Relaxed structures from a DFT study of a Si vacancy near the interface of Si3N4 on Si(001)

They can include metastable forms and reference structures, such as a clean host or a free molecule. Learned potentials proposed many of the starting structures, and made any amorphous part.

A periodic cell (H18N72Si162, charge +2), relaxed in HSE06:
252
Lattice="11.5491 0 0 0 11.5491 0 0.5542 0.4135 28.1478" pbc="T T T"
Si 6.536 8.973 -0.002
N 6.531 10.663 0.104
N 0.036 4.837 0.216
H 0.328 5.806 0.226
N 4.126 0.265 0.586
Si 9.772 0.424 0.68
N 4.12 3.905 0.661
Si 9.714 8.477 0.915
Si 10.018 4.539 0.964
Si 2.456 11.54 1.101
Si 5.802 3.839 1.236
Si 1.275 2.079 1.438
Si 2.901 7.783 1.405
Si 5.64 11.465 1.389
Si 5.274 7.888 1.587
Si 10.295 2.352 2.041
Si 2.952 3.631 1.987
Si 9.845 6.41 2.342
Si 9.656 10.239 2.431
Si 5.992 5.881 2.542
Si 6.218 1.964 2.552
Si 2.227 9.739 2.594
Si 2.348 5.855 2.672
Si 5.765 9.758 2.931
Si 8.316 2.19 3.696
Si 0.246 6.176 3.721
Si 0.126 9.922 3.701
Si 4.232 2.393 3.788
Si 7.985 6.128 3.786
Si 7.881 9.924 3.941
Si 4.186 6.056 4.085
Si 3.892 9.94 4.215
Si 8.038 4.131 5.08
Si 7.963 0.353 5.198
Si 3.981 0.472 5.237
Si 0.214 8.027 5.231
Si 7.923 7.975 5.244
Si 4.218 4.132 5.358
Si 0.243 4.5 5.361
Si 4.073 7.971 5.425
Si 0.213 11.457 5.455
Si 5.992 0.385 6.546
Si 2.203 4.086 6.577
Si 6.168 4.136 6.602
Si 9.85 4.127 6.576
Si 2.099 7.955 6.646
Si 9.845 7.953 6.594
Si 2.146 0.332 6.679
Si 9.801 0.261 6.662
Si 6.044 7.997 6.661
Si 6.01 9.957 7.928
Si 2.079 2.24 8.026
Si 6.039 2.242 7.979
Si 9.874 2.226 7.976
Si 2.1 6.028 7.976
Si 6.049 6.05 7.972
Si 9.857 6.052 7.984
Si 9.848 9.837 8.012
Si 2.129 9.869 7.996
Si 4.071 2.228 9.302
Si 7.948 2.219 9.344
Si 4.079 6.018 9.286
Si 4.092 9.87 9.31
Si 0.189 2.225 9.396
Si 0.213 6.002 9.358
Si 7.927 6.035 9.357
Si 0.225 9.845 9.374
Si 7.891 9.875 9.35
Si 4.057 0.263 10.611
Si 7.935 0.273 10.65
Si 11.756 0.25 10.668
Si 4.038 4.136 10.688
Si 7.914 4.137 10.736
Si 4.051 7.921 10.685
Si 7.9 7.927 10.741
Si 11.756 4.136 10.773
Si 0.224 7.897 10.756
Si 5.98 0.28 11.946
Si 9.837 0.183 12.003
Si 2.149 0.26 11.979
Si 2.154 4.134 12.111
Si 5.945 4.136 12.058
Si 9.828 4.129 12.109
Si 2.165 7.884 12.126
Si 5.947 7.882 12.108
Si 9.828 7.854 12.108
Si 9.833 2.118 13.29
Si 5.899 2.177 13.332
Si 2.102 9.901 13.338
Si 5.995 9.918 13.288
Si 2.173 2.154 13.368
Si 9.821 9.809 13.375
Si 2.173 5.979 13.609
Si 5.903 5.958 13.568
Si 9.822 5.976 13.597
Si 7.872 2.054 14.538
Si 11.754 2.058 14.607
Si 4.067 10.043 14.589
Si 7.88 9.761 14.689
Si 11.737 9.805 14.721
Si 4.043 2.221 14.809
Si 7.831 5.875 14.928
Si 11.785 5.956 14.986
Si 4.048 5.948 15.129
Si 7.859 11.746 15.922
Si 4.135 8.234 15.985
Si 11.659 11.749 16.022
Si 4.023 0.297 16.134
Si 7.866 3.765 16.09
Si 11.727 3.819 16.106
Si 7.779 7.889 16.156
Si 11.861 8 16.246
Si 3.999 3.82 16.589
H 9.636 9.818 17.11
Si 9.698 0.688 17.279
Si 9.8 3.162 17.28
Si 9.76 8.327 17.293
Si 2.373 8.68 17.41
Si 6.037 11.71 17.388
Si 2 11.788 17.41
Si 5.91 8.536 17.486
Si 6.164 3.219 17.656
Si 1.808 3.309 17.742
N 6.096 10.143 18.171
N 2.114 10.242 18.257
N 1.629 1.641 18.477
N 6.273 1.555 18.451
N 2.776 7.427 18.557
N 5.642 7.382 18.756
N 9.798 3.985 18.868
N 1.335 4.514 18.947
H 6.394 6.709 18.866
H 11.59 7.183 18.873
H 6.824 10.111 18.894
N 6.636 4.326 18.954
N 4.013 5.08 19.445
Si 4.176 6.813 19.43
N 11.137 9.868 19.423
Si 9.936 11.133 19.39
Si 1.355 7.316 19.537
Si 9.83 8.697 19.601
Si 8.215 4.045 19.664
Si 11.324 4.234 19.755
Si 1.245 10.129 19.787
Si 0.78 1.354 20.041
N 8.758 10.053 20.103
N 10.672 0.849 20.215
Si 6.4 1.677 20.214
Si 5.361 4.284 20.208
Si 2.468 4.875 20.276
H 10.05 1.626 20.404
N 7.807 2.605 20.608
N 0.491 2.91 20.649
N 1.63 8.713 20.558
N 5.086 2.684 20.701
N 1.732 6.311 20.814
N 1.588 11.518 20.786
H 3.994 10.202 20.861
N 9.295 7.737 20.96
H 6.109 8.64 21.02
N 8.371 5.03 21.071
N 4.151 7.128 21.212
N 10.932 5.047 21.261
N 5.971 0.538 21.493
Si 2.573 7.686 21.53
H 6.494 5.764 21.64
Si 8.336 9.181 21.566
N 5.764 5.067 21.698
Si 9.572 6.126 21.661
N 6.614 9.205 21.699
N 3.073 4.348 21.831
N 3.98 10.354 21.869
Si 11.225 3.47 22.031
Si 8.276 3.578 21.984
Si 4.861 1.762 22.144
Si 2.64 11.428 22.203
Si 4.266 5.658 22.262
Si 5.687 10.543 22.271
N 3.15 1.531 22.358
N 9.759 2.758 22.362
H 11.596 8.615 22.445
H 10.915 11.563 22.695
Si 2.481 3.064 22.832
N 11.292 7.87 23.06
N 2.404 7.972 23.128
N 0.796 3.029 23.202
N 8.935 9.483 23.203
N 9.209 6.396 23.381
N 7.973 3.778 23.7
N 2.041 10.736 23.737
N 10.814 11.481 23.704
N 8.184 0.904 23.824
N 5.423 1.995 23.799
Si 9.78 8.03 23.794
Si 9.073 2.373 23.872
Si 1.093 7.333 23.946
N 4.207 5.85 23.994
N 6.021 10.775 23.996
Si 9.173 11.029 24.124
N 1.361 5.711 24.209
H 4.394 7.859 24.332
Si 2.631 9.177 24.293
Si 6.558 0.839 24.417
N 3.061 3.438 24.384
Si 8.361 5.303 24.461
Si 0.709 11.422 24.644
H 0.605 5.204 24.659
N 4.258 8.785 24.729
Si 11.947 2.662 24.803
Si 2.822 5.086 24.825
N 7 6.224 24.949
N 10.239 2.461 25.047
Si 4.448 2.712 25.065
Si 5.469 5.527 25.108
N 1.378 8.366 25.317
Si 5.53 9.731 25.29
N 1.251 1.34 25.371
N 10.038 8.32 25.527
N 8.754 10.785 25.806
N 5.224 4.012 25.872
N 11.943 3.969 25.919
N 9.163 4.911 25.966
N 11.763 10.631 26.034
N 6.561 0.986 26.165
Si 10.284 3.679 26.211
Si 11.601 8.954 26.19
N 3.885 1.604 26.258
N 6.947 8.787 26.3
Si 8.782 9.18 26.319
Si 6.734 7.009 26.492
N 2.829 5.07 26.6
N 4.792 10.513 26.588
N 5.18 6.382 26.673
Si 2.247 1.442 26.755
H 3.949 10.066 26.917
Si 5.044 0.591 26.998
Si 7.994 11.912 26.982
Si 1.433 4.3 27.22
Si 4.449 4.9 27.196
H 10.135 3.248 27.602
Si 8.674 5.122 27.635
N 7.819 6.585 27.716
Si 11.991 10.951 27.701
N 9.063 1.274 27.842
N 1.762 2.727 27.848
N 2.094 11.573 27.79
N 8.826 9.024 28.047
N 11.586 9.18 27.96
H 7.812 3.014 28.072
N 7.506 3.989 28.141
H 8.385 7.349 28.07
H 2.99 8.234 28.141

A periodic cell (H18N72Si162, charge +1, net moment 1 μB), relaxed in HSE06:
252
Lattice="11.5491 0 0 0 11.5491 0 0.5542 0.4135 28.1478" pbc="T T T"
H 2.445 7.826 0.002
Si 6.536 8.973 0.009
N 6.52 10.663 0.098
N 0.028 4.84 0.206
H 0.329 5.806 0.234
N 4.122 0.268 0.584
Si 9.762 0.427 0.678
N 4.118 3.9 0.658
Si 9.713 8.472 0.923
Si 10.015 4.533 0.963
Si 2.451 11.546 1.107
Si 5.8 3.838 1.239
Si 1.261 2.084 1.444
Si 2.9 7.791 1.418
Si 5.636 11.469 1.392
Si 5.274 7.89 1.599
Si 10.299 2.341 2.022
Si 2.951 3.624 1.994
Si 9.849 6.401 2.344
Si 9.67 10.238 2.43
Si 5.992 5.88 2.548
Si 6.222 1.967 2.554
Si 2.215 9.749 2.602
Si 2.347 5.854 2.674
Si 5.767 9.766 2.937
Si 8.326 2.189 3.695
Si 0.245 6.161 3.728
Si 0.128 9.955 3.729
Si 4.234 2.397 3.791
Si 7.986 6.127 3.79
Si 7.888 9.934 3.94
Si 4.185 6.057 4.09
Si 3.892 9.949 4.217
Si 8.045 4.128 5.084
Si 7.977 0.359 5.21
Si 0.213 8.037 5.213
Si 7.927 7.982 5.242
Si 0.214 0.109 5.349
Si 3.974 0.478 5.252
Si 0.243 4.44 5.331
Si 4.213 4.132 5.365
Si 4.07 7.976 5.426
Si 5.995 0.386 6.545
Si 2.197 4.101 6.587
Si 6.169 4.136 6.602
Si 9.857 4.134 6.582
Si 2.094 7.96 6.643
Si 9.851 7.962 6.592
Si 2.123 0.32 6.671
Si 9.83 0.254 6.652
Si 6.045 8 6.658
Si 6.013 9.957 7.933
Si 2.088 2.235 8.014
Si 6.042 2.242 7.981
Si 9.868 2.221 7.967
Si 2.109 6.035 7.978
Si 6.052 6.053 7.972
Si 9.857 6.057 7.982
Si 2.142 9.879 7.99
Si 9.846 9.851 8.007
Si 4.071 2.228 9.3
Si 7.952 2.221 9.344
Si 4.081 6.027 9.289
Si 4.09 9.861 9.311
Si 0.192 2.227 9.383
Si 0.216 6.009 9.355
Si 7.932 6.043 9.358
Si 0.23 9.843 9.363
Si 7.899 9.87 9.351
Si 4.061 0.26 10.607
Si 7.935 0.271 10.648
Si 0.21 0.25 10.658
Si 4.043 4.139 10.686
Si 7.914 4.14 10.734
Si 4.065 7.92 10.697
Si 7.894 7.927 10.749
Si 11.757 4.137 10.764
Si 0.227 7.902 10.753
Si 5.981 0.281 11.946
Si 9.841 0.185 11.998
Si 2.15 0.261 11.973
Si 2.155 4.135 12.106
Si 5.947 4.138 12.059
Si 9.831 4.131 12.104
Si 2.167 7.886 12.124
Si 5.949 7.882 12.12
Si 9.83 7.858 12.105
Si 9.836 2.119 13.287
Si 5.903 2.178 13.331
Si 2.106 9.903 13.336
Si 6 9.92 13.292
Si 2.175 2.155 13.364
Si 9.825 9.811 13.373
Si 2.174 5.98 13.606
Si 5.905 5.958 13.573
Si 9.824 5.979 13.593
Si 7.875 2.057 14.537
Si 11.756 2.06 14.604
Si 4.07 10.045 14.588
Si 7.883 9.766 14.689
Si 11.74 9.808 14.719
Si 4.045 2.221 14.806
Si 7.834 5.876 14.928
Si 11.786 5.958 14.984
Si 4.047 5.948 15.128
Si 7.863 11.749 15.924
Si 4.135 8.236 15.984
Si 11.663 11.751 16.02
Si 4.024 0.298 16.134
Si 7.869 3.767 16.09
Si 11.728 3.821 16.105
Si 7.78 7.892 16.155
Si 11.863 8.001 16.244
Si 3.999 3.821 16.586
H 9.637 9.819 17.116
Si 9.701 0.69 17.278
Si 9.801 3.163 17.279
Si 9.761 8.328 17.291
Si 2.373 8.68 17.408
Si 6.038 11.711 17.385
Si 2.002 11.79 17.409
Si 5.911 8.538 17.484
Si 6.164 3.222 17.653
Si 1.809 3.31 17.741
N 6.096 10.145 18.172
N 2.116 10.243 18.258
N 1.63 1.642 18.479
N 6.273 1.556 18.451
N 2.778 7.428 18.558
N 5.644 7.386 18.759
N 9.799 3.987 18.869
N 1.336 4.515 18.948
H 6.392 6.708 18.863
H 11.591 7.184 18.873
H 6.83 10.112 18.888
N 6.636 4.328 18.954
N 4.014 5.082 19.446
Si 4.177 6.815 19.431
N 11.138 9.868 19.424
Si 9.937 11.134 19.386
Si 1.356 7.318 19.536
Si 9.831 8.696 19.598
Si 8.216 4.046 19.663
Si 11.325 4.235 19.755
Si 1.246 10.129 19.785
Si 0.78 1.354 20.04
N 8.759 10.052 20.1
N 10.672 0.847 20.218
Si 6.399 1.678 20.212
Si 5.361 4.286 20.208
Si 2.468 4.877 20.275
H 10.05 1.625 20.405
N 7.806 2.606 20.607
N 0.489 2.909 20.648
N 1.631 8.713 20.557
N 5.085 2.686 20.701
N 1.732 6.312 20.814
N 1.588 11.518 20.786
H 3.993 10.208 20.857
N 9.295 7.737 20.958
H 6.116 8.654 21
N 8.371 5.031 21.07
N 4.15 7.128 21.213
N 10.931 5.048 21.261
N 5.969 0.538 21.49
Si 2.572 7.687 21.532
H 6.493 5.765 21.641
Si 8.338 9.182 21.563
N 5.764 5.068 21.697
Si 9.572 6.127 21.662
N 6.615 9.206 21.693
N 3.073 4.348 21.829
N 3.979 10.355 21.866
Si 11.224 3.469 22.03
Si 8.275 3.578 21.983
Si 4.86 1.761 22.143
Si 2.639 11.428 22.203
Si 4.265 5.658 22.263
Si 5.687 10.543 22.27
N 3.149 1.531 22.355
N 9.758 2.757 22.359
H 11.593 8.617 22.45
H 10.914 11.559 22.695
Si 2.48 3.065 22.831
N 11.289 7.868 23.059
N 2.4 7.973 23.128
N 0.795 3.028 23.199
N 8.935 9.482 23.2
N 9.206 6.396 23.38
N 7.971 3.777 23.697
N 2.04 10.735 23.736
N 10.813 11.478 23.704
N 8.182 0.903 23.821
N 5.421 1.993 23.797
Si 9.778 8.03 23.796
Si 9.071 2.371 23.87
Si 1.091 7.332 23.948
N 4.206 5.85 23.993
N 6.02 10.772 23.993
Si 9.171 11.027 24.125
N 1.361 5.71 24.207
H 4.393 7.858 24.328
Si 2.629 9.177 24.296
Si 6.556 0.837 24.417
N 3.061 3.438 24.381
Si 8.359 5.301 24.462
Si 0.707 11.422 24.647
H 0.607 5.203 24.664
N 4.258 8.784 24.724
Si 11.947 2.662 24.802
Si 2.822 5.085 24.826
N 6.997 6.223 24.946
N 10.239 2.46 25.042
Si 4.445 2.71 25.066
Si 5.467 5.527 25.11
N 1.375 8.367 25.316
Si 5.529 9.729 25.291
N 1.252 1.341 25.367
N 10.035 8.322 25.526
N 8.746 10.781 25.801
N 5.222 4.011 25.869
N 11.941 3.97 25.914
N 9.161 4.907 25.963
N 11.762 10.631 26.035
N 6.554 0.984 26.161
Si 10.283 3.676 26.21
Si 11.598 8.956 26.195
N 3.881 1.604 26.256
N 6.942 8.786 26.297
Si 8.777 9.178 26.323
Si 6.732 7.009 26.493
N 2.828 5.069 26.597
N 4.781 10.517 26.578
N 5.179 6.379 26.671
Si 2.243 1.444 26.759
H 3.95 10.06 26.924
Si 5.039 0.591 27.001
Si 7.986 11.91 26.981
Si 1.43 4.3 27.22
Si 4.448 4.897 27.199
H 10.135 3.239 27.598
Si 8.673 5.119 27.636
N 7.824 6.586 27.707
Si 11.985 10.954 27.707
N 9.057 1.274 27.827
N 1.757 2.729 27.846
N 2.091 11.574 27.79
N 8.824 9.024 28.047
N 11.581 9.179 27.959
H 7.805 3.017 28.068
N 7.497 3.992 28.134
H 8.383 7.349 28.072

A periodic cell (H18N72Si162), relaxed in HSE06:
252
Lattice="11.5491 0 0 0 11.5491 0 0.5542 0.4135 28.1478" pbc="T T T"
H 2.436 7.837 0.035
Si 6.534 8.97 0.032
N 6.508 10.661 0.097
N 0.017 4.845 0.192
H 0.338 5.802 0.258
N 4.117 0.272 0.584
Si 9.748 0.429 0.672
N 4.112 3.897 0.659
Si 9.722 8.464 0.943
Si 10.01 4.531 0.964
Si 2.443 11.555 1.116
Si 5.795 3.841 1.244
Si 1.24 2.091 1.45
Si 5.631 11.475 1.397
Si 2.881 7.798 1.456
Si 5.263 7.893 1.62
Si 10.303 2.331 1.999
Si 2.947 3.622 2.006
Si 9.873 6.382 2.365
Si 9.682 10.249 2.433
Si 6.223 1.973 2.562
Si 5.99 5.879 2.564
Si 2.197 9.773 2.622
Si 2.329 5.846 2.697
Si 5.768 9.775 2.947
Si 8.337 2.192 3.687
Si 4.232 2.404 3.796
Si 0.237 6.056 3.793
Si 7.994 6.118 3.795
Si 0.13 10.065 3.78
Si 7.895 9.945 3.942
Si 4.178 6.047 4.102
Si 3.89 9.961 4.225
Si 8.065 4.121 5.098
Si 7.992 0.37 5.216
Si 0.22 0.454 5.25
Si 0.252 4.034 5.193
Si 0.211 8.036 5.181
Si 7.937 7.984 5.238
Si 3.967 0.49 5.267
Si 4.2 4.124 5.387
Si 4.064 7.979 5.425
Si 6.001 0.395 6.542
Si 9.871 0.288 6.633
Si 2.163 4.1 6.581
Si 6.174 4.136 6.597
Si 9.906 4.121 6.568
Si 2.08 7.963 6.634
Si 6.048 8.003 6.649
Si 9.866 7.967 6.585
Si 2.089 0.347 6.66
Si 6.018 9.963 7.924
Si 2.111 2.245 8.021
Si 6.047 2.247 7.985
Si 9.852 2.232 7.973
Si 2.111 6.027 7.958
Si 9.874 6.044 7.956
Si 6.058 6.055 7.966
Si 2.135 9.895 7.965
Si 9.865 9.873 7.979
Si 4.08 2.234 9.309
Si 0.224 6.017 9.345
Si 4.078 6.035 9.274
Si 7.95 6.047 9.338
Si 4.084 9.871 9.292
Si 7.916 9.882 9.329
Si 0.196 2.232 9.372
Si 7.951 2.226 9.355
Si 0.234 9.85 9.354
Si 4.067 0.261 10.604
Si 7.937 0.272 10.646
Si 0.214 0.258 10.65
Si 4.049 4.151 10.682
Si 7.917 4.152 10.73
Si 0.232 7.907 10.743
Si 4.069 7.928 10.683
Si 7.904 7.933 10.729
Si 0.212 4.143 10.754
Si 5.985 0.28 11.944
Si 9.845 0.188 11.993
Si 2.153 0.264 11.968
Si 2.158 4.141 12.098
Si 5.951 4.149 12.056
Si 9.836 4.137 12.098
Si 2.171 7.892 12.114
Si 5.956 7.891 12.102
Si 9.834 7.865 12.094
Si 9.839 2.124 13.281
Si 5.907 2.183 13.323
Si 2.111 9.906 13.331
Si 6.005 9.921 13.289
Si 2.178 2.16 13.357
Si 9.829 9.814 13.368
Si 2.176 5.986 13.599
Si 5.909 5.969 13.566
Si 9.827 5.985 13.586
Si 7.878 2.062 14.533
Si 11.759 2.064 14.6
Si 4.074 10.047 14.584
Si 7.888 9.77 14.686
Si 11.744 9.81 14.714
Si 4.048 2.224 14.8
Si 7.836 5.883 14.923
Si 11.789 5.962 14.977
Si 4.05 5.954 15.12
Si 7.865 11.754 15.921
Si 4.137 8.239 15.982
Si 11.667 11.754 16.016
Si 4.026 0.301 16.13
Si 7.87 3.771 16.087
Si 11.729 3.825 16.102
Si 7.782 7.896 16.153
Si 11.864 8.004 16.241
Si 4.001 3.824 16.579
H 9.638 9.821 17.122
Si 9.703 0.693 17.275
Si 9.802 3.167 17.276
Si 9.762 8.329 17.289
Si 2.373 8.682 17.406
Si 6.039 11.715 17.381
Si 2.005 11.792 17.406
Si 5.912 8.541 17.483
Si 6.164 3.226 17.65
Si 1.81 3.313 17.737
N 6.098 10.149 18.172
N 2.118 10.246 18.258
N 6.272 1.56 18.45
N 1.632 1.644 18.479
N 2.78 7.431 18.558
N 5.645 7.392 18.763
N 9.799 3.989 18.869
N 1.336 4.517 18.949
H 6.394 6.715 18.869
H 11.593 7.187 18.872
H 6.837 10.117 18.883
N 6.635 4.331 18.954
N 4.014 5.086 19.446
Si 4.178 6.819 19.433
N 11.14 9.869 19.424
Si 9.939 11.135 19.383
Si 1.358 7.322 19.535
Si 9.833 8.696 19.597
Si 8.215 4.047 19.662
Si 11.325 4.236 19.755
Si 1.248 10.132 19.784
Si 0.781 1.355 20.038
N 8.761 10.053 20.099
N 10.674 0.846 20.217
Si 6.397 1.68 20.211
Si 5.361 4.288 20.207
Si 2.468 4.88 20.274
H 10.052 1.624 20.405
N 7.804 2.607 20.605
N 0.487 2.91 20.646
N 1.632 8.716 20.557
N 5.084 2.687 20.7
N 1.73 6.315 20.813
N 1.589 11.519 20.785
H 3.994 10.218 20.855
N 9.295 7.737 20.956
H 6.121 8.666 20.985
N 8.371 5.031 21.07
N 4.148 7.129 21.215
N 10.931 5.048 21.262
N 5.967 0.539 21.488
Si 2.57 7.689 21.534
H 6.493 5.766 21.644
Si 8.341 9.182 21.564
N 5.762 5.07 21.697
Si 9.572 6.128 21.665
N 6.616 9.209 21.689
N 3.071 4.349 21.827
N 3.979 10.356 21.864
Si 11.223 3.467 22.03
Si 8.275 3.578 21.983
Si 4.859 1.762 22.144
Si 2.638 11.428 22.206
Si 4.264 5.658 22.266
Si 5.687 10.543 22.271
N 3.148 1.532 22.352
N 9.756 2.755 22.357
H 11.589 8.625 22.465
H 10.909 11.556 22.698
Si 2.479 3.065 22.831
N 11.285 7.866 23.062
N 2.396 7.974 23.129
N 0.794 3.026 23.197
N 8.934 9.48 23.199
N 9.203 6.395 23.381
N 7.969 3.775 23.694
N 2.038 10.734 23.735
N 10.81 11.473 23.707
N 8.18 0.9 23.822
N 5.419 1.992 23.796
Si 9.775 8.029 23.804
Si 9.069 2.369 23.87
N 4.205 5.85 23.993
Si 1.089 7.332 23.951
N 6.018 10.769 23.992
Si 9.168 11.024 24.131
N 1.361 5.71 24.205
H 4.392 7.856 24.327
Si 2.627 9.176 24.3
Si 6.552 0.834 24.419
N 3.061 3.439 24.378
Si 8.355 5.299 24.465
H 0.61 5.202 24.669
N 4.257 8.783 24.722
Si 0.705 11.422 24.652
Si 11.946 2.662 24.802
Si 2.821 5.085 24.829
N 6.994 6.223 24.945
N 10.239 2.461 25.037
Si 4.442 2.708 25.068
Si 5.465 5.526 25.114
N 1.372 8.367 25.317
Si 5.529 9.726 25.297
N 1.252 1.342 25.365
N 10.031 8.322 25.531
N 8.737 10.775 25.802
N 5.219 4.01 25.868
N 11.94 3.972 25.908
N 9.156 4.902 25.96
N 11.762 10.631 26.037
N 6.545 0.981 26.158
Si 10.281 3.674 26.211
Si 11.597 8.957 26.203
N 3.876 1.603 26.254
N 6.937 8.785 26.302
Si 8.772 9.175 26.337
Si 6.73 7.01 26.496
N 2.827 5.071 26.595
N 4.768 10.519 26.572
N 5.176 6.377 26.671
Si 2.238 1.445 26.765
H 3.951 10.052 26.937
Si 5.03 0.589 27.006
Si 7.974 11.906 26.982
Si 1.426 4.301 27.22
Si 4.445 4.894 27.204
H 10.138 3.231 27.595
Si 8.672 5.117 27.639
N 7.828 6.587 27.7
Si 11.978 10.957 27.714
N 9.046 1.277 27.812
N 1.754 2.733 27.841
N 2.087 11.577 27.793
N 11.577 9.179 27.961
H 7.794 3.021 28.066
N 7.488 3.996 28.13
H 8.378 7.347 28.083
N 8.823 9.024 28.061
